Relaxed structures from a DFT study of the reaction O-H* + O-Si(SiCl3)Cl2* → (O)2Si(SiCl3)Cl* + HCl (later ligand exchange; following O-H* + Si2Cl6 → O-Si(SiCl3)Cl2* + HCl; the grafted Si is bonded to one O of the surface; SiCl3 = trichlorosilyl) on amorphous SiO2 with 4.1 OH per nm²

They can include metastable forms and reference structures, such as a clean host or a free molecule. Learned potentials proposed many of the starting structures, and made any amorphous part.

A slab (Cl5H11O60Si31), relaxed in r2SCAN+rVV10 with the first 34 atoms held:
107
Lattice="12.0481 0 0 -0.1842 12.0409 0 0 0 25" pbc="T T F"
H 6.495 8.504 6
H 1.397 2.37 6.221
H 5.891 4.253 6.189
H 11.44 11.547 6.235
O 0.269 11.591 6.618
O 0.771 2.226 6.933
O 8.161 3.645 7.092
H 10.633 4.226 7.212
Si 6.606 3.958 7.436
Si 6.571 8.685 7.449
Si 0.771 0.764 7.654
O 7.192 10.182 7.744
H 2.94 4.14 7.884
Si 9.444 3.98 8.027
O 5.941 2.668 8.148
O 7.549 7.546 8.092
O 5.076 8.57 8.086
O 2.237 0.405 8.21
O 6.488 5.182 8.481
O 9.145 0.083 8.704
O 11.695 0.874 8.784
O 9.067 5.368 8.81
O 3.884 10.753 8.875
O 9.703 2.679 8.951
Si 7.654 6.183 8.968
Si 7.948 10.878 9.001
Si 3.326 0.06 9.347
Si 10.2 1.178 9.301
Si 4.285 9.267 9.312
O 8.806 9.659 9.647
O 2.968 8.441 9.835
O 6.863 11.426 10.101
O 5.329 9.28 10.562
O 2.308 11.819 10.685
Si 3.026 4.291 9.322
O 3.048 5.888 9.444
O 4.473 1.161 9.659
Si 5.367 2.51 9.666
O 4.386 3.74 9.993
O 1.807 3.586 10.126
O 7.333 6.419 10.541
Si 2.863 7.014 10.553
O 6.535 2.625 10.797
O 10.352 1.099 10.902
O 1.405 6.768 11.224
Si 9.173 9.493 11.222
O 11.748 3.268 11.543
O 10.646 10.046 11.495
Si 1.316 3.295 11.644
O 4.126 7.031 11.582
O 9.053 3.198 11.729
O 9.017 7.971 11.705
Si 7.086 11.508 11.713
Si 10.455 2.375 11.904
Si 4.972 8.394 11.916
O 7.969 0.874 12.035
Si 7.627 2.45 11.983
Si 7.69 7.079 11.969
Si 1.986 0.275 12.129
O 8.124 10.348 12.106
O 1.971 1.909 12.197
O 0.291 11.831 12.338
O 6.405 7.946 12.51
O 1.739 4.559 12.604
Si 1.168 6.088 12.675
O 5.83 11.4 12.735
Si 11.397 10.618 12.801
O 4.008 9.243 12.893
O 8.04 6.043 13.158
O 11.69 6.04 13.239
O 0.212 9.361 13.333
O 2.692 11.567 13.257
O 10.682 1.873 13.413
O 7.167 2.817 13.492
O 1.886 7.158 13.681
O 10.359 11.261 13.882
Si 3.327 10.249 13.969
Si 1.079 8.434 14.334
Si 5.876 11.403 14.393
Si 10.301 0.722 14.484
Si 8.372 6.459 14.709
O 8.731 0.944 14.82
Cl 4.201 5.044 14.83
Si 11.422 6.245 14.844
H 7.608 8.669 14.833
O 6.194 0.865 14.949
Si 7.417 1.927 14.854
O 8.348 8.048 14.914
O 2.243 9.429 14.873
O 7.058 10.422 14.929
O 4.497 10.774 14.937
H 7.954 10.777 14.896
O 9.871 6.013 15.134
O -0.019 7.702 15.301
Cl 2.948 2.012 15.373
H 6.445 5.638 15.52
O 0.215 5.093 15.633
O 7.394 5.594 15.69
O 11.248 0.804 15.784
H 7.511 3.853 16.014
O 7.482 2.885 16.129
Si 3.248 3.838 16.2
H 11.296 1.608 16.308
Si 1.192 4.731 16.861
Cl 4.435 3.683 17.838
Cl 0.273 3.285 17.986
Cl 1.547 6.362 18.021

A slab (Cl5H11O60Si31), relaxed in r2SCAN+rVV10 with the first 34 atoms held:
107
Lattice="12.0481 0 0 -0.1842 12.0409 0 0 0 25" pbc="T T F"
H 6.495 8.504 6
H 1.397 2.37 6.221
H 5.891 4.253 6.189
H 11.44 11.547 6.235
O 0.269 11.591 6.618
O 0.771 2.226 6.933
O 8.161 3.645 7.092
H 10.633 4.226 7.212
Si 6.606 3.958 7.436
Si 6.571 8.685 7.449
Si 0.771 0.764 7.654
O 7.192 10.182 7.744
H 2.94 4.14 7.884
Si 9.444 3.98 8.027
O 5.941 2.668 8.148
O 7.549 7.546 8.092
O 5.076 8.57 8.086
O 2.237 0.405 8.21
O 6.488 5.182 8.481
O 9.145 0.083 8.704
O 11.695 0.874 8.784
O 9.067 5.368 8.81
O 3.884 10.753 8.875
O 9.703 2.679 8.951
Si 7.654 6.183 8.968
Si 7.948 10.878 9.001
Si 3.326 0.06 9.347
Si 10.2 1.178 9.301
Si 4.285 9.267 9.312
O 8.806 9.659 9.647
O 2.968 8.441 9.835
O 6.863 11.426 10.101
O 5.329 9.28 10.562
O 2.308 11.819 10.685
Si 3.021 4.286 9.324
O 3.02 5.882 9.458
O 4.471 1.163 9.659
Si 5.363 2.513 9.662
O 4.389 3.747 9.991
O 1.816 3.548 10.12
O 7.331 6.408 10.542
Si 2.853 7.017 10.562
O 6.538 2.624 10.783
O 10.361 1.1 10.901
O 1.398 6.786 11.243
Si 9.174 9.491 11.224
O 11.753 3.277 11.537
O 10.647 10.031 11.526
Si 1.321 3.29 11.643
O 4.126 7.032 11.58
O 9.058 3.205 11.709
O 9.013 7.967 11.696
Si 7.09 11.51 11.712
Si 10.461 2.384 11.891
Si 4.97 8.393 11.917
O 7.98 0.876 12.023
Si 7.636 2.451 11.959
Si 7.684 7.08 11.964
Si 1.987 0.265 12.137
O 8.124 10.348 12.107
O 1.957 1.899 12.217
O 0.305 11.789 12.363
O 6.409 7.953 12.502
O 1.761 4.561 12.579
Si 1.181 6.085 12.692
O 5.835 11.417 12.738
Si 11.396 10.592 12.84
O 4.012 9.251 12.89
O 8.041 6.06 13.168
O 11.715 6.03 13.278
O 2.709 11.573 13.261
O 10.677 1.881 13.4
O 0.173 9.322 13.406
O 7.171 2.822 13.465
O 1.92 7.147 13.691
O 10.36 11.268 13.909
Si 3.331 10.25 13.971
Si 1.096 8.4 14.371
Si 5.876 11.417 14.394
Si 10.302 0.74 14.478
Si 8.397 6.525 14.691
O 8.728 0.961 14.813
Si 7.411 1.936 14.823
H 7.637 8.726 14.814
Cl 3.991 3.772 14.918
Si 11.449 6.183 14.9
O 8.383 8.11 14.902
O 2.252 9.425 14.875
O 7.074 10.457 14.931
O 4.505 10.778 14.939
H 7.963 10.828 14.896
O 6.186 0.885 14.951
O 9.866 6.036 15.124
O 0.058 7.626 15.37
O 0.074 4.959 15.716
O 7.336 5.727 15.672
O 11.239 0.874 15.784
H 7.608 3.881 15.873
Cl 5.155 7.766 15.928
O 7.466 2.945 16.074
H 0.932 5.093 16.133
H 11.352 1.745 16.173
Si 6.099 6.11 16.653
Si 4.444 4.459 16.777
Cl 2.795 5.464 17.512
Cl 4.821 2.933 18.049
Cl 6.795 6.481 18.525

A slab (Cl5H11O60Si31), relaxed in r2SCAN+rVV10 with the first 34 atoms held:
107
Lattice="12.0481 0 0 -0.1842 12.0409 0 0 0 25" pbc="T T F"
H 6.495 8.504 6
H 1.397 2.37 6.221
H 5.891 4.253 6.189
H 11.44 11.547 6.235
O 0.269 11.591 6.618
O 0.771 2.226 6.933
O 8.161 3.645 7.092
H 10.633 4.226 7.212
Si 6.606 3.958 7.436
Si 6.571 8.685 7.449
Si 0.771 0.764 7.654
O 7.192 10.182 7.744
H 2.94 4.14 7.884
Si 9.444 3.98 8.027
O 5.941 2.668 8.148
O 7.549 7.546 8.092
O 5.076 8.57 8.086
O 2.237 0.405 8.21
O 6.488 5.182 8.481
O 9.145 0.083 8.704
O 11.695 0.874 8.784
O 9.067 5.368 8.81
O 3.884 10.753 8.875
O 9.703 2.679 8.951
Si 7.654 6.183 8.968
Si 7.948 10.878 9.001
Si 3.326 0.06 9.347
Si 10.2 1.178 9.301
Si 4.285 9.267 9.312
O 8.806 9.659 9.647
O 2.968 8.441 9.835
O 6.863 11.426 10.101
O 5.329 9.28 10.562
O 2.308 11.819 10.685
Si 3.016 4.295 9.33
O 3.023 5.893 9.454
O 4.473 1.163 9.66
Si 5.368 2.513 9.67
O 4.383 3.743 9.989
O 1.803 3.607 10.16
O 7.324 6.421 10.537
Si 2.853 7.018 10.568
O 6.532 2.62 10.81
O 10.348 1.093 10.903
Si 9.203 9.473 11.211
O 1.406 6.778 11.267
O 10.693 9.992 11.478
O 11.729 3.27 11.564
O 4.132 7.029 11.579
Si 1.297 3.314 11.674
O 9.005 7.962 11.719
Si 7.108 11.487 11.704
O 9.044 3.174 11.786
Si 10.452 2.353 11.928
Si 4.959 8.403 11.91
Si 7.607 2.435 12.017
Si 7.656 7.087 11.965
Si 2.014 0.285 12.141
O 7.957 0.86 12.052
O 8.186 10.362 12.099
O 1.957 1.919 12.21
O 0.336 11.791 12.375
O 6.405 7.996 12.491
O 1.689 4.577 12.652
Si 1.179 6.126 12.738
O 5.865 11.303 12.72
O 3.961 9.259 12.844
Si 11.422 10.581 12.795
O 7.947 6.055 13.17
O 11.712 6.146 13.347
O 2.774 11.634 13.268
O 10.722 1.815 13.418
O 0.226 9.324 13.352
O 7.124 2.769 13.525
O 1.956 7.194 13.698
O 10.332 11.212 13.836
Si 3.378 10.285 13.953
Si 1.177 8.477 14.356
Si 5.963 11.265 14.371
Si 10.297 0.667 14.48
H 8.028 10.398 14.476
Si 8.238 6.455 14.729
O 8.757 0.985 14.841
Si 11.226 6.623 14.834
O 9.718 7.147 14.783
O 7.15 10.255 14.85
O 6.233 0.718 14.932
Si 7.372 1.859 14.878
O 2.287 9.513 14.879
O 4.586 10.665 14.936
H 7.047 8.346 15.142
O 7.125 7.406 15.37
O 0.159 7.784 15.42
Cl 2.069 2.427 15.52
O 8.313 5.092 15.62
O 11.248 0.665 15.778
O 11.301 5.33 15.836
H 9.188 4.873 15.961
H 7.448 3.7 16.085
O 7.246 2.753 16.193
Cl 3.322 5.435 16.181
H 11.207 1.403 16.394
Si 2.122 3.947 16.866
Si -0.034 4.783 17.189
Cl 10.781 3.269 17.842
Cl 0.012 6.234 18.606
Cl 2.793 3.264 18.655

A slab (Cl5H11O60Si31), relaxed in r2SCAN+rVV10 with the first 34 atoms held:
107
Lattice="12.0481 0 0 -0.1842 12.0409 0 0 0 25" pbc="T T F"
H 6.495 8.504 6
H 1.397 2.37 6.221
H 5.891 4.253 6.189
H 11.44 11.547 6.236
O 0.269 11.59 6.618
O 0.771 2.226 6.933
O 8.161 3.645 7.092
H 10.634 4.226 7.212
Si 6.606 3.958 7.436
Si 6.571 8.685 7.449
Si 0.771 0.764 7.654
O 7.192 10.182 7.744
H 2.94 4.14 7.884
Si 9.444 3.98 8.027
O 5.941 2.668 8.148
O 7.549 7.546 8.092
O 5.076 8.57 8.086
O 2.237 0.405 8.21
O 6.488 5.182 8.481
O 9.145 0.083 8.704
O 11.695 0.874 8.784
O 9.067 5.368 8.81
O 3.884 10.753 8.875
O 9.703 2.679 8.951
Si 7.654 6.183 8.968
Si 7.948 10.878 9
Si 3.326 0.06 9.346
Si 10.2 1.178 9.301
Si 4.285 9.267 9.312
O 8.806 9.659 9.647
O 2.968 8.441 9.835
O 6.863 11.426 10.101
O 5.329 9.28 10.562
O 2.308 11.819 10.685
Si 3.018 4.297 9.33
O 3.017 5.893 9.462
O 4.468 1.164 9.657
Si 5.36 2.513 9.662
O 4.386 3.748 9.991
O 1.809 3.596 10.151
O 7.306 6.456 10.517
Si 2.853 7.023 10.572
O 6.534 2.605 10.784
O 10.346 1.095 10.902
Si 9.179 9.475 11.222
O 1.406 6.799 11.273
O 11.726 3.282 11.522
O 10.649 10.031 11.521
O 4.135 7.035 11.577
O 9.036 3.178 11.735
Si 1.292 3.317 11.663
O 9.002 7.963 11.739
Si 7.089 11.496 11.705
Si 10.45 2.376 11.902
Si 4.978 8.395 11.922
Si 7.612 2.434 11.979
Si 7.67 7.059 11.963
Si 1.999 0.29 12.136
O 7.963 0.857 12.062
O 8.137 10.342 12.109
O 1.951 1.925 12.212
O 0.31 11.821 12.364
O 6.411 7.94 12.526
O 1.667 4.584 12.635
Si 1.161 6.134 12.736
O 5.835 11.34 12.71
Si 11.392 10.629 12.825
O 4.002 9.251 12.881
O 8.002 5.903 13.023
O 11.697 6.16 13.335
O 2.742 11.61 13.256
O 10.729 1.859 13.394
O 0.204 9.376 13.38
O 7.095 2.796 13.467
O 1.927 7.194 13.72
Cl 4.668 4.776 13.876
O 10.325 11.285 13.887
Si 3.37 10.284 13.962
H 7.906 10.262 14.277
Si 1.137 8.484 14.364
Si 5.941 11.322 14.366
Si 10.296 0.767 14.49
Si 8.523 5.701 14.543
O 9.166 4.221 14.671
Si 7.366 1.931 14.827
O 6.22 0.795 14.895
O 8.766 1.114 14.898
Si 11.264 6.52 14.885
O 9.678 6.812 14.882
O 2.277 9.501 14.883
O 7.149 10.371 14.862
O 4.554 10.743 14.943
H 9.915 4.152 15.281
O 0.088 7.802 15.408
O 7.291 5.869 15.59
H 6.939 6.75 15.748
O 11.283 0.991 15.752
Si 4.386 4.782 15.884
O 11.489 5.243 15.867
O 7.135 2.889 16.11
H 0.339 4.972 16.092
Cl 2.524 3.948 16.223
H 11.245 0.389 16.496
Cl 4.293 6.719 16.54
Si 5.98 3.489 17.06
Cl 4.964 1.943 17.926
Cl 6.825 4.581 18.549

A slab (Cl5H11O60Si31), relaxed in r2SCAN+rVV10 with the first 34 atoms held:
107
Lattice="12.0481 0 0 -0.1842 12.0409 0 0 0 27.5" pbc="T T F"
H 6.495 8.504 6
H 1.397 2.37 6.221
H 5.891 4.253 6.189
H 11.44 11.547 6.235
O 0.269 11.591 6.618
O 0.771 2.226 6.933
O 8.161 3.645 7.092
H 10.633 4.226 7.212
Si 6.606 3.958 7.436
Si 6.571 8.685 7.449
Si 0.771 0.764 7.654
O 7.192 10.182 7.743
H 2.94 4.14 7.884
Si 9.444 3.98 8.027
O 5.941 2.668 8.148
O 7.549 7.546 8.092
O 5.076 8.57 8.086
O 2.237 0.405 8.21
O 6.488 5.182 8.481
O 9.145 0.083 8.704
O 11.695 0.874 8.784
O 9.067 5.368 8.81
O 3.884 10.753 8.875
O 9.703 2.679 8.951
Si 7.654 6.183 8.968
Si 7.948 10.878 9
Si 3.326 0.06 9.347
Si 10.2 1.178 9.301
Si 4.285 9.267 9.312
O 8.806 9.659 9.647
O 2.968 8.441 9.835
O 6.863 11.426 10.101
O 5.329 9.28 10.562
O 2.308 11.819 10.685
Si 3.025 4.291 9.322
O 3.047 5.888 9.444
O 4.473 1.161 9.659
Si 5.367 2.511 9.666
O 4.386 3.741 9.993
O 1.807 3.585 10.126
O 7.333 6.419 10.541
Si 2.862 7.014 10.553
O 6.535 2.625 10.797
O 10.351 1.098 10.902
O 1.405 6.768 11.225
Si 9.173 9.493 11.222
O 11.748 3.267 11.543
O 10.647 10.046 11.496
Si 1.316 3.294 11.644
O 4.127 7.03 11.582
O 9.053 3.198 11.729
O 9.017 7.971 11.705
Si 7.086 11.508 11.713
Si 10.455 2.375 11.904
Si 4.972 8.394 11.916
O 7.968 0.874 12.036
Si 7.627 2.451 11.983
Si 7.69 7.079 11.969
Si 1.986 0.275 12.129
O 8.124 10.348 12.106
O 1.971 1.908 12.198
O 0.291 11.831 12.339
O 6.406 7.946 12.509
O 1.738 4.559 12.603
Si 1.169 6.088 12.676
O 5.829 11.399 12.735
Si 11.397 10.618 12.802
O 4.008 9.242 12.893
O 8.04 6.043 13.158
O 11.69 6.04 13.239
O 0.212 9.361 13.335
O 2.692 11.566 13.257
O 10.681 1.873 13.414
O 7.168 2.818 13.492
O 1.886 7.157 13.682
O 10.358 11.262 13.882
Si 3.327 10.248 13.969
Si 1.08 8.434 14.335
Si 5.875 11.403 14.392
Si 10.3 0.723 14.484
Si 8.372 6.461 14.708
O 8.731 0.946 14.822
Cl 4.192 5.01 14.844
Si 11.421 6.245 14.844
H 7.608 8.672 14.832
O 6.193 0.866 14.947
Si 7.415 1.929 14.854
O 8.348 8.05 14.911
O 2.243 9.428 14.874
O 7.058 10.423 14.929
O 4.498 10.774 14.937
H 7.954 10.778 14.895
O 9.87 6.014 15.134
O -0.018 7.701 15.302
Cl 2.916 1.988 15.39
H 6.443 5.642 15.522
O 0.214 5.093 15.633
O 7.392 5.597 15.691
O 11.247 0.804 15.784
H 7.508 3.854 16.015
O 7.478 2.886 16.129
Si 3.23 3.813 16.216
H 11.293 1.605 16.312
Si 1.179 4.724 16.868
Cl 4.413 3.65 17.855
Cl 0.239 3.291 17.992
Cl 1.543 6.355 18.026

A slab (Cl4H10O60Si31), relaxed in r2SCAN+rVV10 with the first 34 atoms held:
105
Lattice="12.0481 0 0 -0.1842 12.0409 0 0 0 27.5" pbc="T T F"
H 6.495 8.504 6
H 1.397 2.37 6.221
H 5.891 4.253 6.189
H 11.44 11.547 6.235
O 0.269 11.591 6.618
O 0.771 2.226 6.933
O 8.161 3.645 7.092
H 10.633 4.226 7.212
Si 6.606 3.958 7.436
Si 6.571 8.685 7.449
Si 0.771 0.764 7.654
O 7.192 10.182 7.743
H 2.94 4.14 7.884
Si 9.444 3.98 8.027
O 5.941 2.668 8.148
O 7.549 7.546 8.092
O 5.076 8.57 8.086
O 2.237 0.405 8.21
O 6.488 5.182 8.481
O 9.145 0.083 8.704
O 11.695 0.874 8.784
O 9.067 5.368 8.81
O 3.884 10.753 8.875
O 9.703 2.679 8.951
Si 7.654 6.183 8.968
Si 7.948 10.878 9
Si 3.326 0.06 9.347
Si 10.2 1.178 9.301
Si 4.285 9.267 9.312
O 8.806 9.659 9.647
O 2.968 8.441 9.835
O 6.863 11.426 10.101
O 5.329 9.28 10.562
O 2.308 11.819 10.685
Si 3.043 4.288 9.311
O 3.065 5.885 9.412
O 4.463 1.165 9.654
Si 5.357 2.509 9.657
O 4.405 3.754 9.991
O 1.845 3.531 10.095
O 7.326 6.401 10.536
Si 2.853 7.002 10.526
O 6.512 2.585 10.792
O 10.345 1.113 10.898
O 1.371 6.714 11.132
Si 9.131 9.505 11.26
O 11.743 3.316 11.423
O 9.003 3.241 11.618
Si 1.312 3.275 11.603
O 4.106 7.021 11.566
O 9.002 7.967 11.674
O 10.536 10.109 11.745
Si 7.049 11.524 11.715
Si 10.427 2.466 11.789
Si 4.969 8.372 11.91
Si 7.617 2.456 11.957
Si 7.688 7.058 11.966
Si 1.975 0.231 12.144
O 7.965 0.877 12.07
O 8.034 10.328 12.12
O 1.892 1.87 12.203
O 0.311 11.725 12.41
O 1.758 4.538 12.547
O 6.4 7.923 12.494
Si 1.147 6.057 12.598
O 5.779 11.45 12.723
O 4.028 9.223 12.905
Si 11.341 10.657 13.037
O 8.056 6.027 13.143
O 11.686 5.936 13.189
O 10.614 2.038 13.31
O 2.697 11.526 13.263
O 7.173 2.865 13.463
O 1.849 7.192 13.532
O -0.023 9.336 13.691
Si 3.314 10.198 13.984
O 10.494 11.539 14.159
Si 1.034 8.313 14.405
Si 5.843 11.428 14.378
Si 10.344 1.059 14.537
Si 8.334 6.511 14.696
Si 7.376 2.003 14.83
Si 11.389 5.966 14.804
O 8.398 8.119 14.785
H 7.615 8.686 14.826
H 7.956 10.807 14.819
O 6.196 0.902 14.918
O 2.227 9.343 14.862
O 7.053 10.489 14.918
O 4.483 10.774 14.942
O 8.778 1.163 14.953
O 9.827 6.009 15.094
O 11.9 4.52 15.404
O 0.14 7.308 15.37
Cl 3.011 2.224 15.601
O 11.267 1.756 15.69
O 7.233 5.903 15.693
H 7.131 4.942 15.759
O 7.289 3.098 16.024
Si 11.752 3.185 16.332
H 7.79 2.939 16.829
Si 1.828 2.78 17.172
Cl 10.385 3.618 17.809
Cl 2.568 4.479 18.014
Cl 1.815 1.282 18.551

A slab (Cl4H10O60Si31), relaxed in r2SCAN+rVV10 with the first 34 atoms held:
105
Lattice="12.0481 0 0 -0.1842 12.0409 0 0 0 27.5" pbc="T T F"
H 6.495 8.504 6
H 1.397 2.37 6.221
H 5.891 4.253 6.189
H 11.44 11.547 6.235
O 0.269 11.591 6.618
O 0.771 2.226 6.933
O 8.161 3.645 7.092
H 10.633 4.226 7.212
Si 6.606 3.958 7.436
Si 6.571 8.685 7.449
Si 0.771 0.764 7.654
O 7.192 10.182 7.743
H 2.94 4.14 7.884
Si 9.444 3.98 8.027
O 5.941 2.668 8.148
O 7.549 7.546 8.092
O 5.076 8.57 8.086
O 2.237 0.405 8.21
O 6.488 5.182 8.481
O 9.145 0.083 8.704
O 11.695 0.874 8.784
O 9.067 5.368 8.81
O 3.884 10.753 8.875
O 9.703 2.679 8.951
Si 7.654 6.183 8.968
Si 7.948 10.878 9
Si 3.326 0.06 9.347
Si 10.2 1.178 9.301
Si 4.285 9.267 9.312
O 8.806 9.659 9.647
O 2.968 8.441 9.835
O 6.863 11.426 10.101
O 5.329 9.28 10.562
O 2.308 11.819 10.685
Si 3.038 4.281 9.311
O 3.042 5.878 9.422
O 4.463 1.165 9.652
Si 5.359 2.509 9.66
O 4.404 3.756 9.989
O 1.841 3.509 10.082
O 7.321 6.403 10.538
Si 2.841 7.004 10.528
O 6.51 2.586 10.798
O 10.345 1.111 10.897
O 1.356 6.739 11.138
Si 9.129 9.51 11.261
O 11.732 3.319 11.412
O 8.999 3.236 11.627
Si 1.3 3.27 11.589
O 4.1 7.019 11.564
O 8.996 7.969 11.679
Si 7.045 11.522 11.717
Si 10.423 2.461 11.793
O 10.529 10.11 11.759
Si 4.956 8.375 11.906
Si 7.612 2.449 11.971
Si 7.678 7.07 11.96
Si 1.973 0.23 12.144
O 7.966 0.871 12.061
O 8.02 10.316 12.116
O 1.875 1.868 12.201
O 0.317 11.708 12.403
O 1.75 4.545 12.516
O 6.385 7.918 12.504
Si 1.137 6.059 12.596
O 5.776 11.444 12.727
O 4.01 9.22 12.896
Si 11.338 10.66 13.05
O 11.682 5.931 13.201
O 8.044 6.05 13.154
O 10.633 2.033 13.309
O 2.702 11.535 13.267
O 7.168 2.855 13.472
O 1.847 7.182 13.543
O -0.03 9.33 13.697
Si 3.312 10.202 13.983
O 10.51 11.548 14.174
Si 1.031 8.312 14.409
Si 5.85 11.428 14.384
Si 10.334 1.069 14.547
Si 8.384 6.513 14.689
Si 11.415 5.947 14.823
O 8.422 8.11 14.84
H 7.705 8.759 14.759
O 6.199 0.888 14.938
O 8.762 1.141 14.92
Si 7.364 2.016 14.872
O 2.226 9.341 14.86
O 7.08 10.489 14.901
O 4.497 10.744 14.938
H 7.936 10.927 14.976
Cl 3.326 3.154 15.102
O 9.844 5.977 15.112
O 11.948 4.516 15.415
O 0.142 7.306 15.38
O 11.243 1.78 15.7
O 7.356 5.742 15.704
H 6.452 6.062 15.75
H 7.327 3.968 15.997
O 7.282 3.003 16.121
Si 11.952 3.133 16.292
Si 2.142 2.538 16.651
Cl 2.27 0.504 16.786
Cl 11.023 3.54 18.059
Cl 2.855 3.37 18.367

A slab (Cl4H10O60Si31), relaxed in r2SCAN+rVV10 with the first 34 atoms held:
105
Lattice="12.0481 0 0 -0.1842 12.0409 0 0 0 27.5" pbc="T T F"
H 6.495 8.504 6
H 1.397 2.37 6.221
H 5.891 4.253 6.189
H 11.44 11.547 6.235
O 0.269 11.591 6.618
O 0.771 2.226 6.933
O 8.161 3.645 7.092
H 10.633 4.226 7.212
Si 6.606 3.958 7.436
Si 6.571 8.685 7.449
Si 0.771 0.764 7.654
O 7.192 10.182 7.743
H 2.94 4.14 7.884
Si 9.444 3.98 8.027
O 5.941 2.668 8.148
O 7.549 7.546 8.092
O 5.076 8.57 8.086
O 2.237 0.405 8.21
O 6.488 5.182 8.481
O 9.145 0.083 8.704
O 11.695 0.874 8.784
O 9.067 5.368 8.81
O 3.884 10.753 8.875
O 9.703 2.679 8.951
Si 7.654 6.183 8.968
Si 7.948 10.878 9
Si 3.326 0.06 9.347
Si 10.2 1.178 9.301
Si 4.285 9.267 9.312
O 8.806 9.659 9.647
O 2.968 8.441 9.835
O 6.863 11.426 10.101
O 5.329 9.28 10.562
O 2.308 11.819 10.685
Si 3.043 4.287 9.311
O 3.065 5.885 9.416
O 4.463 1.164 9.652
Si 5.359 2.507 9.658
O 4.404 3.753 9.991
O 1.84 3.534 10.089
O 7.324 6.399 10.54
Si 2.849 7.003 10.527
O 6.514 2.583 10.79
O 10.349 1.115 10.897
O 1.364 6.724 11.131
Si 9.126 9.51 11.262
O 11.734 3.327 11.414
O 9.001 3.241 11.616
Si 1.302 3.28 11.595
O 4.101 7.024 11.571
O 8.995 7.97 11.684
Si 7.046 11.527 11.716
Si 10.425 2.468 11.789
O 10.526 10.113 11.76
Si 4.958 8.379 11.91
Si 7.617 2.451 11.959
Si 7.675 7.069 11.962
Si 1.969 0.235 12.141
O 7.973 0.874 12.058
O 8.018 10.318 12.117
O 1.879 1.873 12.19
O 0.309 11.721 12.4
O 1.747 4.546 12.537
O 6.39 7.926 12.501
Si 1.14 6.065 12.597
O 5.776 11.458 12.726
O 4.018 9.233 12.9
Si 11.335 10.67 13.048
O 11.681 5.948 13.197
O 8.041 6.055 13.164
O 10.623 2.046 13.31
O 2.693 11.539 13.267
O 7.17 2.862 13.457
O 1.845 7.2 13.531
O -0.029 9.345 13.701
Si 3.313 10.212 13.983
O 10.503 11.558 14.17
Si 1.034 8.325 14.406
Si 5.846 11.446 14.382
Si 10.333 1.079 14.547
Si 8.37 6.542 14.687
Si 11.409 5.97 14.818
H 7.683 8.766 14.765
O 6.201 0.906 14.934
O 8.764 1.162 14.933
Si 7.366 2.034 14.86
O 8.416 8.137 14.867
O 2.229 9.351 14.861
O 7.071 10.505 14.903
O 4.49 10.772 14.939
H 7.935 10.932 14.959
O 9.841 6.028 15.113
Cl 3.182 2.665 15.194
O 11.919 4.53 15.409
O 0.15 7.318 15.38
O 7.258 5.798 15.634
O 11.259 1.78 15.695
H 7.212 4.007 15.894
O 7.289 3.055 16.086
Si 11.87 3.168 16.318
H 7.131 6.175 16.508
Si 2.033 2.703 16.88
Cl 2.167 0.89 17.801
Cl 10.768 3.593 17.983
Cl 2.748 4.155 18.121

A slab (Cl4H10O60Si31), relaxed in r2SCAN+rVV10 with the first 34 atoms held:
105
Lattice="12.0481 0 0 -0.1842 12.0409 0 0 0 27.5" pbc="T T F"
H 6.495 8.504 6
H 1.397 2.37 6.221
H 5.891 4.253 6.189
H 11.44 11.547 6.236
O 0.269 11.59 6.618
O 0.771 2.226 6.933
O 8.161 3.645 7.092
H 10.634 4.226 7.212
Si 6.606 3.958 7.436
Si 6.571 8.685 7.449
Si 0.771 0.764 7.654
O 7.192 10.182 7.744
H 2.94 4.14 7.884
Si 9.444 3.98 8.027
O 5.941 2.668 8.148
O 7.549 7.546 8.092
O 5.076 8.57 8.086
O 2.237 0.405 8.21
O 6.488 5.182 8.481
O 9.145 0.083 8.704
O 11.695 0.874 8.784
O 9.067 5.368 8.81
O 3.884 10.753 8.875
O 9.703 2.679 8.951
Si 7.654 6.183 8.968
Si 7.948 10.878 9
Si 3.326 0.06 9.346
Si 10.2 1.178 9.301
Si 4.285 9.267 9.312
O 8.806 9.659 9.647
O 2.968 8.441 9.835
O 6.863 11.426 10.101
O 5.329 9.28 10.562
O 2.308 11.819 10.685
Si 3.04 4.283 9.311
O 3.051 5.881 9.421
O 4.463 1.165 9.652
Si 5.358 2.508 9.658
O 4.404 3.754 9.99
O 1.841 3.518 10.084
O 7.326 6.399 10.54
Si 2.845 7.004 10.528
O 6.514 2.584 10.789
O 10.348 1.114 10.897
O 1.359 6.735 11.134
Si 9.128 9.511 11.262
O 11.734 3.324 11.411
O 9 3.239 11.621
Si 1.301 3.275 11.591
O 4.101 7.021 11.567
O 8.996 7.971 11.685
Si 7.046 11.525 11.716
Si 10.425 2.466 11.79
O 10.526 10.116 11.761
Si 4.958 8.376 11.909
Si 7.614 2.45 11.96
Si 7.678 7.069 11.962
Si 1.974 0.233 12.143
O 7.971 0.873 12.057
O 8.019 10.317 12.117
O 1.876 1.872 12.199
O 0.316 11.716 12.407
O 1.747 4.548 12.522
O 6.39 7.923 12.501
Si 1.138 6.064 12.595
O 5.777 11.454 12.727
O 4.013 9.227 12.896
Si 11.335 10.669 13.052
O 11.682 5.939 13.201
O 8.048 6.054 13.163
O 10.63 2.043 13.309
O 2.704 11.54 13.265
O 7.161 2.858 13.457
O 1.843 7.195 13.535
O -0.033 9.341 13.702
Si 3.315 10.208 13.982
O 10.503 11.559 14.172
Si 1.032 8.322 14.407
Si 5.849 11.438 14.383
Si 10.33 1.081 14.547
Si 8.378 6.531 14.688
Si 11.416 5.961 14.823
H 7.699 8.758 14.771
O 6.196 0.899 14.937
O 8.758 1.157 14.924
Si 7.358 2.029 14.86
O 8.429 8.126 14.877
O 2.227 9.35 14.859
O 7.08 10.502 14.901
O 4.498 10.754 14.938
H 7.942 10.933 14.954
Cl 3.342 3.159 15.098
O 9.846 6.007 15.116
O 11.942 4.529 15.419
O 0.146 7.317 15.38
O 7.259 5.789 15.628
O 11.238 1.791 15.702
H 7.21 4.001 15.894
O 7.287 3.049 16.086
Si 11.959 3.141 16.287
H 7.112 6.177 16.495
Si 2.148 2.533 16.631
Cl 2.257 0.496 16.747
Cl 11.052 3.541 18.071
Cl 2.865 3.33 18.364
